Relaxed structures from a DFT study of interstitial H at the coincidence interface of RhAl(110) with O-terminated α-quartz SiO2(0001)

They can include metastable forms and reference structures, such as a clean host or a free molecule. Learned potentials proposed many of the starting structures, and made any amorphous part.

A slab (Al61HO72Rh61Si30, net moment 0.8 μB), relaxed in r2SCAN with the first 38 atoms held:
225
Lattice="0 8.4245 0 -14.8926 0 0 0 0 36.87" pbc="T T F"
Si -5.125 2.963 15.341
Si -7.641 7.001 15.289
Si -2.621 7.114 15.312
Si -10.2 2.523 15.372
Si -0.187 2.791 15.373
Si -12.622 6.789 15.406
O -1.437 8.027 15.895
O -3.936 3.695 16.121
O -11.61 2.44 16.175
O -14.025 6.661 16.205
O -8.972 6.839 16.205
O -6.437 7.47 16.239
O -1.427 2.673 16.416
O -6.325 2.757 16.416
O -9.073 2.814 16.507
O -14.063 3.468 16.507
O -3.625 6.866 16.564
O -11.574 7.216 16.624
Al -0.347 7.653 17.193
Al -12.498 3.417 17.413
Al -9.851 7.687 17.483
Al -3.614 3.521 17.828
Al -6.742 3.625 17.899
Al -0.682 3.595 17.859
Al -6.664 7.776 17.946
Al -9.608 3.59 18.023
Al -3.731 7.873 18.018
Rh -2.101 1.332 18.122
Al -12.581 7.77 18.12
Rh -14.122 1.272 18.214
Rh -8.294 1.284 18.189
Rh -11.154 1.368 18.217
Rh -5.258 1.433 18.183
Rh -11.219 5.459 18.215
Rh -14.065 5.607 18.196
Rh -8.239 5.644 18.19
Rh -5.18 5.597 18.221
Rh -2.212 5.625 18.195
H -14.273 0.221 6.397
O -2.646 1.076 6.511
O -11.68 4.547 6.521
O -13.045 4.614 6.495
O -6.123 5.241 6.559
O -14.021 1.081 6.735
O -4 1.099 6.678
O -8.349 1.597 6.652
O -1.756 4.711 6.814
O -5.155 6.24 7.376
O -7.437 2.309 7.772
Si -12.15 4.227 8.139
Si -8.454 1.109 8.197
Si -6.042 5.135 8.172
Si -13.555 1.268 8.263
Si -3.366 1.317 8.259
O -12.825 2.738 8.287
O -2.731 2.826 8.425
Si -1.977 4.299 8.355
O -7.964 8.085 8.63
O -12.652 5.619 8.842
O -12.744 8.347 8.76
O -2.71 8.346 8.811
O -5.32 3.944 8.928
O -10.716 3.972 8.897
O -9.745 1.476 9.073
O -7.252 5.621 9.104
O -2.62 5.623 9.088
O -4.711 1.415 9.207
O -0.608 4.01 9.206
O -14.79 1.422 9.317
Si -12.802 7 9.688
Si -7.813 6.963 9.788
Si -2.845 7.065 9.81
Si -10.309 2.768 9.878
Si -5.252 2.717 9.973
Si -0.338 2.732 10.153
O -14.221 6.913 10.447
O -9.215 6.58 10.467
O -4.321 6.979 10.481
O -6.718 2.406 10.591
O -11.581 2.253 10.732
O -9.183 3.294 10.895
O -11.694 7.139 10.869
O -6.83 7.531 10.933
O -1.671 2.357 10.977
O -1.809 7.332 11.04
O -14.059 3.139 11.186
O -4.237 3.152 11.156
Si -7.801 2.984 11.648
Si -10.265 7.038 11.594
Si -5.388 7.346 11.633
Si -0.334 7.184 11.663
Si -12.625 2.815 11.817
Si -2.838 2.935 11.921
O -9.789 0.034 12.213
O -7.306 4.387 12.252
O -5.032 0.317 12.378
O -14.759 0.06 12.534
O -12.084 4.188 12.452
O -2.411 4.365 12.534
O -0.325 5.96 12.73
O -5.464 6.162 12.74
O -8.042 1.905 12.828
O -10.297 6.006 12.856
O -12.73 1.702 12.973
O -2.988 1.847 13.098
Si -8.895 0.665 13.402
Si -6.372 5.009 13.409
Si -1.313 4.978 13.536
Si -13.729 0.638 13.634
Si -4.068 0.762 13.599
Si -11.142 4.838 13.573
O -5.473 3.826 14.022
O -0.401 3.779 14.14
O -3.331 7.844 14.079
O -7.885 8.027 14.059
O -10.204 3.735 14.285
O -12.783 7.912 14.273
O -9.892 1.15 14.594
O -7.29 5.575 14.611
O -14.507 1.389 14.845
O -4.832 1.441 14.841
O -12.099 5.427 14.755
O -2.037 5.707 14.775
Al -0.718 1.443 20.142
Al -6.706 1.459 20.132
Al -3.685 1.47 20.08
Rh -2.2 3.541 20.118
Rh -14.126 3.569 20.134
Al -6.683 5.681 20.123
Al -3.691 5.667 20.149
Al -0.728 5.673 20.113
Al -9.66 1.449 20.17
Al -12.638 1.462 20.166
Rh -11.141 3.545 20.185
Rh -8.149 3.575 20.157
Rh -5.185 3.569 20.158
Al -12.631 5.651 20.189
Al -9.666 5.677 20.159
Rh -14.135 7.743 20.19
Rh -11.118 7.768 20.184
Rh -8.162 7.779 20.183
Rh -5.186 7.797 20.161
Rh -2.221 7.8 20.171
Al -12.636 3.562 22.226
Al -9.661 3.568 22.226
Al -6.661 3.572 22.226
Al -3.695 3.566 22.209
Al -0.712 3.566 22.196
Rh -2.207 5.667 22.248
Al -12.634 7.776 22.218
Al -9.638 7.78 22.245
Al -6.685 7.788 22.221
Al -3.688 7.791 22.214
Al -0.728 7.777 22.228
Rh -14.122 1.458 22.255
Rh -11.145 1.46 22.287
Rh -8.165 1.481 22.271
Rh -5.181 1.466 22.255
Rh -2.21 1.481 22.262
Rh -14.129 5.672 22.27
Rh -11.139 5.676 22.277
Rh -8.159 5.672 22.27
Rh -5.187 5.691 22.259
Al -0.717 1.469 24.346
Rh -14.12 3.575 24.333
Rh -8.168 3.575 24.346
Rh -5.186 3.58 24.34
Rh -2.205 3.584 24.34
Al -3.697 5.678 24.346
Rh -14.121 7.787 24.334
Rh -11.138 7.785 24.35
Rh -8.161 7.795 24.35
Rh -5.19 7.79 24.35
Rh -2.213 7.785 24.337
Al -12.64 1.468 24.372
Al -9.659 1.471 24.371
Al -6.667 1.473 24.356
Al -3.691 1.476 24.365
Rh -11.143 3.578 24.355
Al -12.633 5.679 24.354
Al -9.647 5.679 24.363
Al -6.681 5.682 24.355
Al -0.718 5.68 24.355
Rh -14.131 1.454 26.422
Rh -11.145 1.472 26.433
Rh -8.165 1.469 26.421
Rh -5.188 1.503 26.435
Rh -2.184 1.477 26.423
Rh -14.107 5.695 26.4
Rh -11.138 5.679 26.421
Rh -8.166 5.684 26.421
Rh -5.197 5.654 26.42
Rh -2.216 5.675 26.412
Al -12.639 3.573 26.479
Al -9.654 3.575 26.491
Al -6.706 3.577 26.47
Al -3.693 3.573 26.48
Al -0.691 3.564 26.465
Al -12.611 7.792 26.458
Al -9.657 7.788 26.486
Al -6.678 7.79 26.482
Al -3.72 7.795 26.45
Al -0.712 7.803 26.472
Rh -11.15 3.555 28.48
Rh -8.161 3.574 28.487
Rh -14.123 3.668 28.46
Rh -2.216 3.659 28.521
Rh -14.098 7.688 28.474
Rh -2.209 7.699 28.466
Rh -11.147 7.797 28.477
Rh -8.167 7.787 28.478
Rh -5.2 7.801 28.459
Al -3.578 1.4 28.555
Al -12.767 1.474 28.639
Al -9.656 1.467 28.63
Al -6.695 1.46 28.649
Rh -5.2 3.559 28.552
Al -12.594 5.666 28.644
Al -9.665 5.678 28.631
Al -6.686 5.691 28.65
Al -3.739 5.74 28.561
Al -0.702 5.668 28.603
Rh -0.672 1.5 28.839
Al -0.713 8.131 30.34
Al -3.681 3.571 30.367

A slab (Al61O72Rh61Si30, net moment 3.8 μB), relaxed in r2SCAN with the first 38 atoms held:
224
Lattice="0 8.4245 0 -14.8926 0 0 0 0 36.87" pbc="T T F"
Si -5.125 2.963 15.341
Si -7.641 7.001 15.289
Si -2.621 7.114 15.312
Si -10.2 2.523 15.372
Si -0.187 2.791 15.373
Si -12.622 6.789 15.406
O -1.437 8.027 15.895
O -3.936 3.695 16.121
O -11.61 2.44 16.175
O -14.025 6.661 16.205
O -8.972 6.839 16.205
O -6.437 7.47 16.239
O -1.427 2.673 16.416
O -6.325 2.757 16.416
O -9.073 2.814 16.507
O -14.063 3.468 16.507
O -3.625 6.866 16.564
O -11.574 7.216 16.624
Al -0.347 7.653 17.193
Al -12.498 3.417 17.413
Al -9.851 7.687 17.483
Al -3.614 3.521 17.828
Al -6.742 3.625 17.899
Al -0.682 3.595 17.859
Al -6.664 7.776 17.946
Al -9.608 3.59 18.023
Al -3.731 7.873 18.018
Rh -2.101 1.332 18.122
Al -12.581 7.77 18.12
Rh -14.122 1.272 18.214
Rh -8.294 1.284 18.189
Rh -11.154 1.368 18.217
Rh -5.258 1.433 18.183
Rh -11.219 5.459 18.215
Rh -14.065 5.607 18.196
Rh -8.239 5.644 18.19
Rh -5.18 5.597 18.221
Rh -2.212 5.625 18.195
O -2.697 1.074 6.508
O -13.012 4.637 6.486
O -11.647 4.57 6.514
O -6.121 5.238 6.561
O -13.929 0.967 6.736
O -4.053 1.093 6.678
O -8.342 1.606 6.657
O -1.81 4.678 6.801
O -5.161 6.238 7.382
O -7.437 2.309 7.789
Si -12.137 4.248 8.125
Si -8.459 1.109 8.197
Si -3.384 1.306 8.246
Si -6.049 5.131 8.174
Si -13.525 1.272 8.273
O -12.835 2.767 8.275
O -2.744 2.819 8.414
Si -1.999 4.287 8.367
O -7.972 8.083 8.629
O -12.64 5.628 8.846
O -2.723 8.342 8.807
O -12.718 8.359 8.787
O -5.321 3.946 8.934
O -10.709 3.973 8.891
O -9.75 1.475 9.075
O -7.261 5.617 9.103
O -2.625 5.625 9.076
O -4.717 1.413 9.212
O -0.619 4.008 9.195
O -14.769 1.43 9.322
Si -12.798 7.002 9.696
Si -7.819 6.961 9.787
Si -2.85 7.066 9.806
Si -10.312 2.77 9.875
Si -5.256 2.716 9.976
Si -0.333 2.737 10.149
O -14.221 6.912 10.447
O -9.219 6.58 10.47
O -4.323 6.971 10.482
O -6.721 2.408 10.598
O -11.593 2.262 10.721
O -9.191 3.29 10.901
O -11.7 7.133 10.889
O -6.832 7.528 10.929
O -1.671 2.361 10.969
O -1.811 7.328 11.033
O -14.064 3.161 11.187
O -4.236 3.151 11.157
Si -10.265 7.038 11.601
Si -5.391 7.343 11.631
Si -7.806 2.985 11.652
Si -0.336 7.182 11.66
Si -12.631 2.822 11.813
Si -2.837 2.932 11.918
O -9.788 0.035 12.216
O -7.313 4.389 12.255
O -5.033 0.314 12.376
O -14.765 0.057 12.535
O -12.081 4.189 12.454
O -2.412 4.361 12.537
O -0.329 5.959 12.728
O -5.468 6.162 12.741
O -8.042 1.907 12.834
O -10.29 6.007 12.865
O -12.737 1.702 12.963
O -2.984 1.84 13.092
Si -8.895 0.666 13.404
Si -6.375 5.008 13.41
Si -1.314 4.977 13.536
Si -13.732 0.638 13.63
Si -4.068 0.76 13.596
Si -11.14 4.839 13.575
O -5.474 3.825 14.023
O -0.4 3.78 14.141
O -3.333 7.842 14.079
O -7.884 8.028 14.059
O -10.203 3.735 14.287
O -12.784 7.913 14.273
O -9.893 1.149 14.596
O -7.29 5.575 14.614
O -14.507 1.389 14.844
O -4.83 1.443 14.838
O -12.098 5.427 14.757
O -2.037 5.706 14.775
Al -0.718 1.442 20.142
Al -6.706 1.459 20.132
Al -3.685 1.47 20.08
Rh -2.2 3.541 20.117
Rh -14.126 3.569 20.134
Al -6.683 5.681 20.123
Al -3.691 5.667 20.149
Al -0.728 5.673 20.113
Al -9.66 1.449 20.17
Al -12.638 1.462 20.166
Rh -11.141 3.545 20.185
Rh -8.149 3.575 20.157
Rh -5.185 3.569 20.158
Al -12.631 5.65 20.189
Al -9.666 5.677 20.159
Rh -14.135 7.743 20.19
Rh -11.118 7.768 20.184
Rh -8.162 7.779 20.183
Rh -5.186 7.797 20.161
Rh -2.221 7.8 20.171
Al -12.636 3.562 22.226
Al -9.661 3.568 22.226
Al -6.661 3.572 22.226
Al -3.695 3.566 22.209
Al -0.712 3.566 22.196
Rh -2.207 5.667 22.248
Al -12.633 7.776 22.218
Al -9.638 7.78 22.245
Al -6.685 7.788 22.221
Al -3.688 7.791 22.214
Al -0.728 7.777 22.228
Rh -14.122 1.458 22.255
Rh -11.145 1.46 22.287
Rh -8.165 1.481 22.271
Rh -5.181 1.466 22.255
Rh -2.21 1.481 22.262
Rh -14.129 5.672 22.27
Rh -11.139 5.676 22.277
Rh -8.159 5.672 22.27
Rh -5.186 5.691 22.259
Al -0.717 1.469 24.346
Rh -14.12 3.575 24.333
Rh -8.168 3.575 24.346
Rh -5.186 3.58 24.34
Rh -2.205 3.584 24.34
Al -3.697 5.678 24.346
Rh -14.121 7.787 24.334
Rh -11.138 7.785 24.349
Rh -8.161 7.795 24.35
Rh -5.19 7.79 24.35
Rh -2.213 7.785 24.337
Al -12.64 1.468 24.372
Al -9.659 1.471 24.371
Al -6.667 1.473 24.356
Al -3.691 1.476 24.365
Rh -11.143 3.578 24.355
Al -12.633 5.679 24.354
Al -9.647 5.679 24.363
Al -6.681 5.682 24.355
Al -0.718 5.68 24.355
Rh -14.131 1.454 26.422
Rh -11.145 1.472 26.433
Rh -8.165 1.469 26.421
Rh -5.188 1.503 26.435
Rh -2.184 1.477 26.423
Rh -14.107 5.695 26.4
Rh -11.138 5.679 26.421
Rh -8.166 5.684 26.421
Rh -5.197 5.654 26.42
Rh -2.216 5.674 26.412
Al -3.72 7.795 26.45
Al -12.639 3.573 26.479
Al -9.654 3.575 26.491
Al -6.706 3.577 26.47
Al -3.693 3.573 26.48
Al -0.691 3.564 26.465
Al -12.611 7.792 26.458
Al -9.657 7.788 26.486
Al -6.678 7.79 26.482
Al -0.712 7.802 26.472
Rh -11.15 3.555 28.48
Rh -8.161 3.574 28.487
Rh -14.123 3.668 28.46
Rh -2.216 3.659 28.521
Rh -14.098 7.688 28.474
Rh -2.209 7.698 28.466
Rh -11.148 7.797 28.477
Rh -8.167 7.787 28.478
Rh -5.2 7.801 28.459
Al -3.578 1.4 28.555
Al -12.767 1.474 28.639
Al -9.655 1.467 28.63
Al -6.695 1.46 28.649
Rh -5.2 3.559 28.551
Al -12.594 5.666 28.644
Al -9.665 5.678 28.631
Al -6.686 5.691 28.65
Al -3.739 5.74 28.561
Al -0.702 5.668 28.603
Rh -0.672 1.5 28.839
Al -0.713 8.131 30.34
Al -3.681 3.571 30.367

A slab (Al61HO72Rh61Si30, net moment 1 μB), relaxed in r2SCAN with the first 38 atoms held:
225
Lattice="0 8.4245 0 -14.8926 0 0 0 0 36.87" pbc="T T F"
Si -5.125 2.963 15.341
Si -7.641 7.001 15.289
Si -2.621 7.114 15.312
Si -10.2 2.523 15.372
Si -0.187 2.791 15.373
Si -12.622 6.789 15.406
O -1.437 8.027 15.895
O -3.936 3.695 16.121
O -11.61 2.44 16.175
O -14.025 6.661 16.205
O -8.972 6.839 16.205
O -6.437 7.47 16.239
O -1.427 2.673 16.416
O -6.325 2.757 16.416
O -9.073 2.814 16.507
O -14.063 3.468 16.507
O -3.625 6.866 16.564
O -11.574 7.216 16.624
Al -0.347 7.653 17.193
Al -12.498 3.417 17.413
Al -9.851 7.687 17.483
Al -3.614 3.521 17.828
Al -6.742 3.625 17.899
Al -0.682 3.595 17.859
Al -6.664 7.776 17.946
Al -9.608 3.59 18.023
Al -3.731 7.873 18.018
Rh -2.101 1.332 18.122
Al -12.581 7.77 18.12
Rh -14.122 1.272 18.214
Rh -8.294 1.284 18.189
Rh -11.154 1.368 18.217
Rh -5.258 1.433 18.183
Rh -11.219 5.459 18.215
Rh -14.065 5.607 18.196
Rh -8.239 5.644 18.19
Rh -5.18 5.597 18.221
Rh -2.212 5.625 18.195
O -8.616 0.93 6.448
O -7.502 4.682 6.43
O -2.196 2.613 6.537
O -11.04 5.438 6.554
O -6.161 4.577 6.697
O -13.559 1.672 6.838
O -3.44 1.869 6.762
O -2.368 4.046 6.805
O -10.102 6.366 7.482
H -8.056 7.824 7.577
O -12.588 2.502 7.816
Si -8.549 1.454 7.87
Si -6.901 4.212 8.19
Si -11.056 5.24 8.16
O -7.683 2.793 8.256
Si -13.435 1.243 8.399
Si -3.464 1.49 8.393
Si -2.138 4.241 8.446
O -7.857 8.109 8.507
O -2.781 0.044 8.727
O -12.76 8.291 8.828
O -10.39 3.98 8.858
O -7.556 5.526 8.888
O -2.622 5.741 8.859
O -9.735 1.452 8.999
O -2.868 2.887 8.992
O -4.922 1.422 9.108
O -0.658 4.057 9.098
O -12.285 5.725 9.073
O -5.609 3.964 9.175
O -14.667 1.542 9.396
Si -7.858 6.89 9.665
Si -2.842 7.14 9.696
Si -10.261 2.713 9.842
Si -12.723 7.054 9.87
Si -5.365 2.656 10.089
Si -0.291 2.883 10.162
O -9.294 6.692 10.389
O -4.267 7.01 10.435
O -11.688 2.335 10.515
O -14.165 6.807 10.512
O -6.733 2.228 10.835
O -6.811 7.369 10.787
O -1.745 7.379 10.867
O -9.245 3.121 11.024
O -1.521 2.475 11.111
O -14 3.402 11.117
O -11.706 7.355 11.09
O -4.245 2.985 11.208
Si -10.212 7.135 11.647
Si -0.354 7.155 11.647
Si -5.39 7.284 11.56
Si -12.609 2.89 11.728
Si -7.835 2.934 11.774
Si -2.831 2.872 11.968
O -9.665 0.113 12.22
O -7.347 4.397 12.231
O -5.083 0.244 12.356
O -11.945 4.183 12.402
O -14.772 0.009 12.534
O -2.554 4.308 12.652
O -0.475 5.921 12.675
O -5.452 6.1 12.66
O -12.786 1.706 12.811
O -10.211 6.045 12.862
O -2.947 1.695 13.053
O -8.037 2.005 13.074
Si -6.382 4.997 13.384
Si -8.87 0.702 13.492
Si -13.721 0.645 13.59
Si -4.105 0.7 13.574
Si -11.074 4.865 13.563
Si -1.389 4.943 13.565
O -5.492 3.821 14.018
O -0.42 3.775 14.134
O -3.379 7.78 14.072
O -7.859 8.043 14.079
O -10.176 3.746 14.296
O -12.776 7.938 14.274
O -9.943 1.115 14.634
O -7.287 5.594 14.577
O -12.084 5.455 14.699
O -14.482 1.417 14.795
O -4.834 1.449 14.796
O -2.031 5.695 14.823
Al -0.718 1.443 20.142
Al -6.706 1.46 20.132
Al -3.685 1.471 20.08
Rh -2.2 3.542 20.118
Rh -14.126 3.568 20.133
Al -6.683 5.682 20.123
Al -3.691 5.668 20.149
Al -0.728 5.674 20.113
Al -9.661 1.45 20.17
Al -12.637 1.463 20.166
Rh -11.141 3.546 20.185
Rh -8.149 3.575 20.157
Rh -5.185 3.57 20.158
Al -12.632 5.651 20.189
Al -9.665 5.677 20.16
Rh -14.135 7.744 20.19
Rh -11.119 7.767 20.183
Rh -8.162 7.779 20.183
Rh -5.186 7.797 20.161
Rh -2.221 7.801 20.171
Al -12.636 3.562 22.226
Al -9.662 3.568 22.226
Al -6.661 3.572 22.226
Al -3.695 3.567 22.209
Al -0.712 3.567 22.197
Rh -2.207 5.668 22.248
Al -12.634 7.777 22.219
Al -9.638 7.781 22.245
Al -6.685 7.788 22.221
Al -3.689 7.792 22.214
Al -0.728 7.778 22.229
Rh -14.122 1.459 22.255
Rh -11.145 1.46 22.287
Rh -8.165 1.481 22.271
Rh -5.182 1.466 22.255
Rh -2.211 1.481 22.262
Rh -14.13 5.672 22.27
Rh -11.139 5.677 22.277
Rh -8.159 5.672 22.27
Rh -5.187 5.691 22.259
Al -0.717 1.469 24.346
Rh -14.12 3.575 24.333
Rh -8.168 3.576 24.347
Rh -5.186 3.581 24.34
Rh -2.205 3.584 24.34
Al -3.697 5.679 24.346
Rh -14.121 7.787 24.334
Rh -11.138 7.786 24.35
Rh -8.161 7.795 24.35
Rh -2.213 7.786 24.337
Al -12.64 1.469 24.372
Al -9.659 1.472 24.371
Al -6.667 1.474 24.356
Al -3.691 1.477 24.365
Rh -11.143 3.578 24.355
Al -12.633 5.679 24.354
Al -9.648 5.68 24.363
Al -6.681 5.683 24.355
Al -0.718 5.681 24.356
Rh -5.19 7.791 24.35
Rh -14.131 1.455 26.422
Rh -11.145 1.472 26.433
Rh -8.166 1.47 26.421
Rh -5.188 1.503 26.435
Rh -2.184 1.478 26.423
Rh -14.107 5.696 26.4
Rh -11.138 5.679 26.421
Rh -8.167 5.685 26.422
Rh -5.198 5.655 26.42
Rh -2.216 5.675 26.412
Al -12.639 3.574 26.48
Al -9.654 3.576 26.491
Al -6.706 3.577 26.47
Al -3.693 3.574 26.48
Al -0.691 3.565 26.466
Al -12.611 7.793 26.458
Al -9.657 7.788 26.486
Al -6.678 7.791 26.482
Al -3.72 7.796 26.45
Al -0.712 7.803 26.472
Rh -11.15 3.556 28.48
Rh -8.161 3.575 28.487
Rh -14.123 3.668 28.46
Rh -2.216 3.659 28.521
Rh -14.098 7.689 28.474
Rh -2.209 7.699 28.466
Rh -11.148 7.797 28.477
Rh -8.168 7.788 28.478
Rh -5.201 7.802 28.459
Al -3.578 1.401 28.555
Al -12.767 1.474 28.639
Al -9.656 1.468 28.63
Al -6.695 1.461 28.649
Rh -5.2 3.56 28.552
Al -12.594 5.667 28.645
Al -9.665 5.678 28.631
Al -6.686 5.691 28.65
Al -3.739 5.74 28.562
Al -0.702 5.668 28.603
Rh -0.672 1.5 28.839
Al -0.713 8.132 30.341
Al -3.681 3.572 30.367

A slab (Al61O72Rh61Si30, net moment 0.1 μB), relaxed in r2SCAN with the first 38 atoms held:
224
Lattice="0 8.4245 0 -14.8926 0 0 0 0 36.87" pbc="T T F"
Si -5.125 2.963 15.341
Si -7.641 7.001 15.289
Si -2.621 7.114 15.312
Si -10.2 2.523 15.372
Si -0.187 2.791 15.373
Si -12.622 6.789 15.406
O -1.437 8.027 15.895
O -3.936 3.695 16.121
O -11.61 2.44 16.175
O -14.025 6.661 16.205
O -8.972 6.839 16.205
O -6.437 7.47 16.239
O -1.427 2.673 16.416
O -6.325 2.757 16.416
O -9.073 2.814 16.507
O -14.063 3.468 16.507
O -3.625 6.866 16.564
O -11.574 7.216 16.624
Al -0.347 7.653 17.193
Al -12.498 3.417 17.413
Al -9.851 7.687 17.483
Al -3.614 3.521 17.828
Al -6.742 3.625 17.899
Al -0.682 3.595 17.859
Al -6.664 7.776 17.946
Al -9.608 3.59 18.023
Al -3.731 7.873 18.018
Rh -2.101 1.332 18.122
Al -12.581 7.77 18.12
Rh -14.122 1.272 18.214
Rh -8.294 1.284 18.189
Rh -11.154 1.368 18.217
Rh -5.258 1.433 18.183
Rh -11.219 5.459 18.215
Rh -14.065 5.607 18.196
Rh -8.239 5.644 18.19
Rh -5.18 5.597 18.221
Rh -2.212 5.625 18.195
O -7.548 4.566 6.426
O -8.631 1.122 6.52
O -11.27 5.257 6.499
O -2.149 2.652 6.575
O -6.211 4.49 6.705
O -13.554 1.68 6.846
O -3.408 1.922 6.766
O -2.316 4.092 6.807
O -10.235 6.239 7.258
O -12.587 2.513 7.825
Si -8.447 1.288 8.121
Si -11.129 5.183 8.108
Si -6.983 4.232 8.213
O -7.705 2.755 8.289
Si -13.436 1.255 8.41
Si -3.479 1.567 8.402
Si -2.134 4.306 8.452
O -7.808 8.311 8.666
O -2.79 0.128 8.761
O -7.611 5.619 8.787
O -2.595 5.818 8.839
O -12.767 8.301 8.839
O -10.399 3.987 8.858
O -9.794 1.435 9.037
O -2.927 2.988 8.994
O -4.952 1.493 9.083
O -0.67 4.08 9.128
O -12.29 5.732 9.073
O -5.715 4.023 9.245
O -14.673 1.562 9.397
Si -7.86 6.989 9.612
Si -2.835 7.201 9.701
Si -10.292 2.723 9.848
Si -12.723 7.057 9.875
Si -5.412 2.69 10.103
Si -0.316 2.888 10.175
O -9.303 6.742 10.342
O -4.251 7.035 10.445
O -11.73 2.368 10.514
O -14.166 6.806 10.517
O -6.807 7.273 10.808
O -6.761 2.212 10.856
O -1.735 7.422 10.871
O -9.269 3.126 11.031
O -1.569 2.453 11.083
O -11.712 7.356 11.098
O -4.282 3 11.219
O -14.049 3.393 11.166
Si -10.203 7.137 11.621
Si -0.351 7.169 11.65
Si -5.391 7.26 11.567
Si -12.635 2.905 11.745
Si -7.861 2.936 11.788
Si -2.859 2.873 11.96
O -9.673 0.111 12.228
O -7.356 4.394 12.24
O -5.107 0.225 12.373
O -11.969 4.2 12.409
O -14.759 0.02 12.536
O -2.548 4.303 12.643
O -0.487 5.936 12.68
O -5.418 6.076 12.674
O -12.775 1.719 12.832
O -10.197 6.033 12.833
O -2.973 1.698 13.048
O -8.064 2.015 13.093
Si -6.379 4.993 13.382
Si -8.882 0.698 13.498
Si -13.713 0.651 13.596
Si -4.121 0.694 13.576
Si -11.068 4.872 13.552
Si -1.392 4.944 13.562
O -5.498 3.81 14.019
O -0.421 3.779 14.137
O -3.376 7.784 14.075
O -7.862 8.047 14.085
O -10.182 3.743 14.291
O -12.774 7.942 14.281
O -9.95 1.107 14.65
O -7.28 5.596 14.579
O -12.067 5.464 14.699
O -14.482 1.416 14.803
O -4.835 1.444 14.81
O -2.037 5.692 14.824
Al -0.718 1.443 20.142
Al -6.706 1.46 20.132
Al -3.685 1.471 20.08
Rh -2.199 3.542 20.118
Rh -14.126 3.568 20.134
Al -6.683 5.682 20.123
Al -3.691 5.668 20.149
Al -0.728 5.674 20.113
Al -9.66 1.449 20.17
Al -12.637 1.463 20.166
Rh -11.141 3.545 20.185
Rh -8.149 3.574 20.157
Rh -5.185 3.569 20.158
Al -12.632 5.651 20.189
Al -9.666 5.677 20.16
Rh -14.135 7.744 20.19
Rh -11.118 7.767 20.184
Rh -8.162 7.779 20.183
Rh -5.186 7.797 20.161
Rh -2.22 7.8 20.171
Al -12.636 3.562 22.226
Al -9.661 3.568 22.226
Al -6.66 3.572 22.226
Al -3.695 3.566 22.209
Al -0.712 3.566 22.196
Rh -2.207 5.667 22.248
Al -12.633 7.777 22.219
Al -9.638 7.78 22.245
Al -6.684 7.788 22.221
Al -3.688 7.792 22.214
Al -0.728 7.778 22.229
Rh -14.122 1.458 22.255
Rh -11.144 1.46 22.287
Rh -8.165 1.481 22.271
Rh -5.181 1.466 22.255
Rh -2.21 1.481 22.262
Rh -14.129 5.672 22.27
Rh -11.139 5.677 22.277
Rh -8.159 5.672 22.27
Rh -5.186 5.691 22.259
Al -0.717 1.469 24.346
Rh -14.12 3.575 24.333
Rh -8.168 3.575 24.347
Rh -5.186 3.58 24.34
Rh -2.205 3.584 24.34
Al -3.697 5.678 24.346
Rh -14.121 7.787 24.334
Rh -11.138 7.785 24.35
Rh -8.161 7.795 24.35
Rh -5.19 7.79 24.35
Rh -2.213 7.785 24.337
Al -12.64 1.468 24.372
Al -9.659 1.471 24.371
Al -6.667 1.473 24.356
Al -3.691 1.476 24.365
Rh -11.143 3.578 24.355
Al -12.633 5.679 24.354
Al -9.647 5.68 24.363
Al -6.681 5.682 24.355
Al -0.718 5.68 24.355
Rh -14.131 1.455 26.422
Rh -11.145 1.472 26.433
Rh -8.165 1.47 26.421
Rh -5.188 1.503 26.435
Rh -2.184 1.477 26.423
Rh -14.107 5.695 26.4
Rh -11.138 5.679 26.421
Rh -8.166 5.685 26.422
Rh -5.197 5.654 26.42
Rh -2.216 5.675 26.412
Al -12.639 3.573 26.479
Al -9.654 3.576 26.491
Al -6.706 3.577 26.47
Al -3.693 3.573 26.48
Al -0.691 3.564 26.465
Al -12.611 7.793 26.458
Al -9.656 7.788 26.486
Al -6.678 7.79 26.482
Al -3.72 7.796 26.45
Al -0.712 7.803 26.472
Rh -11.15 3.556 28.48
Rh -8.161 3.575 28.487
Rh -14.123 3.668 28.46
Rh -2.216 3.659 28.521
Rh -14.098 7.688 28.474
Rh -2.209 7.699 28.466
Rh -11.147 7.797 28.477
Rh -8.167 7.787 28.478
Rh -5.2 7.802 28.459
Al -3.578 1.4 28.555
Al -12.767 1.474 28.639
Al -9.655 1.467 28.63
Al -6.695 1.461 28.649
Rh -5.2 3.56 28.552
Al -12.594 5.666 28.644
Al -9.665 5.678 28.631
Al -6.686 5.691 28.65
Al -3.739 5.74 28.562
Al -0.702 5.668 28.603
Rh -0.672 1.5 28.839
Al -0.712 8.131 30.341
Al -3.68 3.571 30.367
